Relaxed structures: R-3c NdAlO3(01-12) on Pbcn Rh2O3(100)

1 cell of NdAlO3(01-12) on 1 of Rh2O3(100), with [01-1-1] along [010]; the film is strained by +1.2% and −1.9% in the plane and +0.0% along its normal. The learned potential PET-MAD placed the film on the substrate, for up to three pairs of terminations. DFT then relaxed up to 6 Å on each side of the interface, with the rest of the substrate held and the rest of the film rigid, and the same atoms of each slab alone.

The interface (10 Al, 10 Nd, 72 O and 28 Rh atoms), relaxed in r2SCAN+rVV10:
120
Lattice="5.1769 0 0 0 5.3801 0 0 0 57.6" pbc="T T F"
O 0.542 2.039 6.559
O 4.633 4.729 6.555
Rh 1.216 0.198 6.891
Rh 3.956 2.888 6.891
O 2.855 1.347 7.558
O 2.316 4.039 7.56
Rh 1.309 2.517 8.379
Rh 3.863 5.207 8.377
O 0.551 0.578 8.734
O 4.617 3.267 8.734
O 3.131 0.615 10.159
O 2.042 3.305 10.16
Rh 3.873 2.517 10.489
Rh 1.302 5.207 10.489
O 0.26 1.342 11.259
O 4.917 4.032 11.261
Rh 3.881 0.164 12.033
Rh 1.295 2.854 12.033
O 3.137 2.079 12.356
O 2.039 4.769 12.356
O 0.549 2.079 13.785
O 4.628 4.769 13.785
Rh 1.293 0.164 14.108
Rh 3.884 2.854 14.108
O 2.85 1.345 14.882
O 2.327 4.035 14.882
Rh 1.293 2.526 15.655
Rh 3.884 5.216 15.655
O 0.549 0.611 15.978
O 4.628 3.301 15.978
O 3.137 0.611 17.407
O 2.039 3.301 17.407
Rh 3.881 2.526 17.73
Rh 1.295 5.216 17.73
O 0.262 1.345 18.503
O 4.915 4.035 18.503
Rh 3.881 0.164 19.277
Rh 1.295 2.854 19.277
O 3.137 2.079 19.6
O 2.039 4.769 19.6
O 0.549 2.079 21.029
O 4.628 4.769 21.029
Rh 1.293 0.164 21.352
Rh 3.884 2.854 21.352
O 2.85 1.345 22.125
O 2.327 4.035 22.125
Rh 1.293 2.526 22.899
Rh 3.884 5.216 22.899
O 0.549 0.611 23.222
O 4.628 3.301 23.222
O 3.137 0.611 24.65
O 2.039 3.301 24.65
Rh 3.881 2.526 24.974
Rh 1.295 5.216 24.974
O 0.26 1.349 25.742
O 4.912 4.042 25.742
Rh 3.872 0.177 26.518
Rh 1.288 2.857 26.511
O 3.123 2.076 26.852
O 2.043 4.771 26.852
O 0.547 2.113 28.238
O 4.622 4.801 28.233
Rh 1.301 0.191 28.601
Rh 3.879 2.856 28.63
O 2.857 1.341 29.432
O 2.323 4.052 29.453
Rh 1.25 2.498 30.145
Rh 3.962 5.184 30.108
O 0.541 0.664 30.448
O 4.673 3.36 30.449
O 1.871 2.67 32.009
Nd 1.665 4.939 32.273
O 0.412 0.901 33.741
O 2.981 0.856 33.726
Al 1.723 2.294 33.799
O 0.427 3.738 34.034
O 3.01 3.707 34.122
Al 4.293 5.037 34.095
O 1.692 2.095 35.733
Nd 4.317 2.349 35.709
Nd 1.724 5.039 35.825
O 4.305 5.282 35.85
O 3.075 3.608 37.507
O 0.482 3.746 37.526
Al 1.706 2.326 37.651
Al 4.296 5.042 37.687
O 2.936 0.94 37.797
O 0.348 1.052 37.802
Nd 4.29 2.341 39.549
O 1.704 2.468 39.549
O 4.287 4.905 39.549
Nd 1.701 5.033 39.551
O 0.469 0.937 41.298
O 3.056 1.055 41.302
Al 1.682 2.342 41.422
Al 4.27 5.032 41.422
O 0.308 3.63 41.541
O 2.897 3.742 41.547
O 1.659 2.215 43.294
Nd 4.25 2.343 43.295
Nd 1.662 5.031 43.294
O 4.253 5.158 43.294
O 3.018 3.627 45.043
O 0.428 3.745 45.047
Al 1.642 2.341 45.166
Al 4.231 5.032 45.167
O 2.887 0.947 45.283
O 0.296 1.061 45.3
O 4.232 4.848 47.012
Nd 1.638 5.025 47.047
O 1.654 2.512 47.133
Nd 4.225 2.321 47.165
Al 4.23 5.001 48.787
O 0.366 0.919 48.877
O 2.956 0.955 48.885
O 0.338 3.773 49.137
O 2.904 3.815 49.139
Al 1.642 2.419 49.151
Nd 1.643 5.278 50.667
O 1.644 2.006 50.943

The strained slab of R-3c NdAlO3(01-12) alone (10 Al, 10 Nd and 30 O atoms), relaxed in r2SCAN+rVV10:
50
Lattice="5.1769 0 0 0 5.3801 0 0 0 33.6" pbc="T T F"
O 1.752 2.744 7.347
Nd 1.755 4.899 7.707
O 0.477 0.914 9.113
O 3.05 0.94 9.109
Al 1.749 2.324 9.108
O 0.443 3.785 9.442
O 3.033 3.806 9.452
Al 4.34 5.11 9.489
O 1.736 2.159 11.1
Nd 4.343 2.412 11.082
Nd 1.756 5.106 11.21
O 4.334 5.343 11.238
O 3.112 3.667 12.886
O 0.518 3.808 12.907
Al 1.74 2.387 13.025
Al 4.33 5.101 13.07
O 2.971 1 13.176
O 0.383 1.112 13.181
Nd 4.324 2.401 14.928
O 1.738 2.528 14.928
O 4.321 4.965 14.928
Nd 1.735 5.093 14.93
O 0.503 0.997 16.677
O 3.091 1.115 16.681
Al 1.716 2.401 16.801
Al 4.304 5.091 16.801
O 0.343 3.69 16.921
O 2.932 3.802 16.926
O 1.693 2.275 18.673
Nd 4.284 2.403 18.674
Nd 1.696 5.091 18.673
O 4.287 5.218 18.673
O 3.052 3.687 20.422
O 0.463 3.805 20.426
Al 1.676 2.401 20.545
Al 4.265 5.092 20.546
O 2.921 1.007 20.663
O 0.33 1.12 20.679
O 4.266 4.908 22.391
Nd 1.672 5.085 22.426
Nd 4.26 2.38 22.544
O 1.688 2.572 22.512
Al 4.264 5.06 24.166
O 0.4 0.979 24.256
O 2.991 1.014 24.265
Al 1.676 2.478 24.53
O 0.372 3.832 24.516
O 2.938 3.875 24.518
Nd 1.677 5.338 26.046
O 1.678 2.066 26.323
